Relaxed surfaces of TiTaB2 (Amm2)

Miller indices refer to the conventional cell with roughly a = 3.1 Å, b = 3.3 Å, c = 8.6 Å. A slab's termination, or an adsorbate's site, needn't be the most stable one. Unless it was free, the lattice is the bulk crystal's, which may come from another functional.

A (001) slab (8 B, 4 Ta and 4 Ti atoms), relaxed in r2SCAN with the first 8 atoms held:
16
Lattice="3.0854 0 0 0 3.2742 0 0 0 30.3181" pbc="T T F"
Ta 1.543 1.637 11.755
B 0 0 12.518
B 1.543 0 13.525
Ti 0 1.637 14.259
Ta 1.543 0 16.059
B 0 1.637 16.822
B 1.543 1.637 17.829
Ti 0 0 18.564
Ta 1.543 0 7.516
B 0 1.637 8.229
B 1.543 1.637 9.218
Ti 0 0 9.931
Ta 1.543 1.637 20.384
B 0 0 21.148
B 1.543 0 22.114
Ti 0 1.637 22.806

A (111) slab (14 B, 7 Ta and 7 Ti atoms), relaxed in r2SCAN with the first 12 atoms held:
28
Lattice="4.4989 0 0 -1.1914 4.4485 0 0 0 28.7689" pbc="T T F"
B -0.791 3.243 11.796
Ti 1.458 3.953 11.981
Ta 0.4 1.246 12.435
B 2.65 1.985 12.628
B 1.592 2.676 13.968
Ti -0.658 3.386 14.154
Ta 2.783 0.68 14.608
B 0.534 1.418 14.801
B -0.524 2.109 16.141
Ti 1.725 2.82 16.326
Ta 0.667 0.113 16.781
B 2.917 0.851 16.973
Ti 2.393 0.577 7.646
B -1.003 4.397 7.569
Ta 0.141 2.363 8.129
B 2.4 3.134 8.216
B 1.336 3.801 9.626
Ti 0.272 0.079 9.829
Ta 2.523 1.819 10.243
B 0.269 2.551 10.444
B 1.851 1.541 18.321
Ti -0.4 2.257 18.523
Ta 1.842 3.983 18.939
B 0.782 0.268 19.143
B 4.214 0.954 20.554
Ti 1.975 1.688 20.656
Ta -0.281 3.467 21.091
B 1.942 4.108 21.239

A (015) slab (14 B, 7 Ta and 7 Ti atoms), relaxed in r2SCAN with the first 12 atoms held:
28
Lattice="3.0854 0 0 0 9.2482 0 0 0 24.935" pbc="T T F"
B 0 4.023 10.498
Ta 1.543 5.827 10.584
Ti 0 1.764 11.277
B 1.543 3.555 11.389
B 0 6.921 12.022
Ta 1.543 8.725 12.108
Ti 0 4.662 12.801
B 1.543 6.452 12.913
B 0 0.571 13.546
Ta 1.543 2.375 13.632
Ti 0 7.56 14.325
B 1.543 0.102 14.437
Ta 1.543 0.005 7.626
B 0 7.551 7.607
Ti 0 5.285 8.262
B 1.543 7.052 8.256
B 0 1.118 9.015
Ta 1.543 2.933 9.077
Ti 0 8.138 9.815
B 1.543 0.642 9.877
B 0 3.475 15.077
Ta 1.543 5.256 15.093
Ti 0 1.212 15.844
B 1.543 3.029 15.916
B 0 6.35 16.639
Ta 1.543 8.112 16.655
Ti 0 4.154 17.31
B 1.543 5.839 17.304
